Relaxed crystal structures

ZnW2O6 (Pmn21), relaxed in r2SCAN+U:
{"group": "Pmn2_1", "cell": {"a": 7.628, "b": 5.243, "c": 5.222}, "sites": [["Zn", "2a", 0, 0.2081, 0], ["W", "4b", 0.2504, 0.2513, 0.4904], ["O", "2a", 0, 0.2886, 0.372], ["O", "2a", 0, 0.8117, 0.0744], ["O", "4b", 0.1871, 0.4347, 0.834], ["O", "4b", 0.2043, 0.9566, 0.685]]}

ZnWO3 (C2/c), relaxed in r2SCAN+U:
{"group": "C2/c", "cell": {"a": 9.071, "b": 5.267, "c": 5.524, "beta": 121.57}, "sites": [["Zn", "4e", 0, 0.2411, 0.25], ["W", "4c", 0.25, 0.25, 0], ["O", "4e", 0, 0.8788, 0.25], ["O", "8f", 0.1828, 0.4264, 0.2519]]}

Zn2WO4 (P4122), relaxed in r2SCAN+U:
{"group": "P4_122", "cell": {"a": 6.06, "c": 8.65}, "sites": [["Zn", "4a", 0, 0.2417, 0], ["W", "4b", 0.5, 0.2561, 0], ["Zn", "4c", 0.2393, 0.2393, 0.375], ["O", "8d", 0.9752, 0.7381, 0.2578], ["O", "8d", 0.5075, 0.2571, 0.2445]]}

WO2 (Pmna), relaxed in r2SCAN+U:
{"group": "Pmna", "cell": {"a": 3.91, "b": 4.032, "c": 9.376}, "sites": [["W", "4h", 0, 0.2027, 0.1139], ["O", "4h", 0, 0.1737, 0.3408], ["O", "4h", 0, 0.3093, 0.8957]]}

ZnWO3 (C2/m), relaxed in r2SCAN+U:
{"group": "C2/m", "cell": {"a": 5.413, "b": 8.482, "c": 5.638, "beta": 113.39}, "sites": [["Zn", "4i", 0.162, 0, 0.3541], ["W", "4g", 0, 0.3491, 0], ["O", "4i", 0.2362, 0, 0.7282], ["O", "8j", 0.2298, 0.3252, 0.7984]]}

ZnWO3 (Fddd), relaxed in r2SCAN+U:
{"group": "Fddd", "origin": 2, "cell": {"a": 6.085, "b": 9.181, "c": 16.75}, "sites": [["Zn", "16f", 0.125, 0.2793, 0.125], ["W", "16g", 0.125, 0.125, 0.6977], ["O", "16e", 0.8948, 0.125, 0.125], ["O", "32h", 0.1138, 0.4101, 0.0365]]}

ZnWO3 (Fddd), relaxed in r2SCAN+U:
{"group": "Fddd", "origin": 2, "cell": {"a": 6.058, "b": 9.181, "c": 17.048}, "sites": [["Zn", "16f", 0.125, 0.2784, 0.125], ["W", "16g", 0.125, 0.125, 0.701], ["O", "16e", 0.8918, 0.125, 0.125], ["O", "32h", 0.1116, 0.4079, 0.0375]]}

ZnWO3 (Fddd), relaxed in HSE06:
{"group": "Fddd", "origin": 2, "cell": {"a": 6.096, "b": 9.169, "c": 16.706}, "sites": [["Zn", "16f", 0.125, 0.2793, 0.125], ["W", "16g", 0.125, 0.125, 0.6973], ["O", "16e", 0.8928, 0.125, 0.125], ["O", "32h", 0.1126, 0.4111, 0.0364]]}

Zn2WO4 (C2221), relaxed in r2SCAN+U:
{"group": "C222_1", "cell": {"a": 8.456, "b": 8.721, "c": 8.493}, "sites": [["Zn", "4a", 0.2246, 0, 0], ["Zn", "4b", 0, 0.2392, 0.25], ["Zn", "8c", 0.1306, 0.1163, 0.621], ["W", "8c", 0.1072, 0.3757, 0.8625], ["O", "8c", 0.1094, 0.3912, 0.1119], ["O", "8c", 0.1111, 0.1466, 0.8673], ["O", "8c", 0.1355, 0.3654, 0.6219], ["O", "8c", 0.1514, 0.1164, 0.3749]]}

ZnWO3 (Fddd), relaxed in r2SCAN+U:
{"group": "Fddd", "origin": 2, "cell": {"a": 6.094, "b": 9.176, "c": 50.243}, "sites": [["Zn", "16f", 0.125, 0.2792, 0.125], ["Zn", "32h", 0.3743, 0.2208, 0.0417], ["W", "16g", 0.125, 0.125, 0.6492], ["W", "16g", 0.125, 0.125, 0.4341], ["W", "16g", 0.125, 0.125, 0.4826], ["O", "16e", 0.8947, 0.125, 0.125], ["O", "32h", 0.6054, 0.3786, 0.0417], ["O", "32h", 0.1139, 0.4099, 0.0955], ["O", "32h", 0.3873, 0.0899, 0.0711], ["O", "32h", 0.3628, 0.66, 0.0122]]}
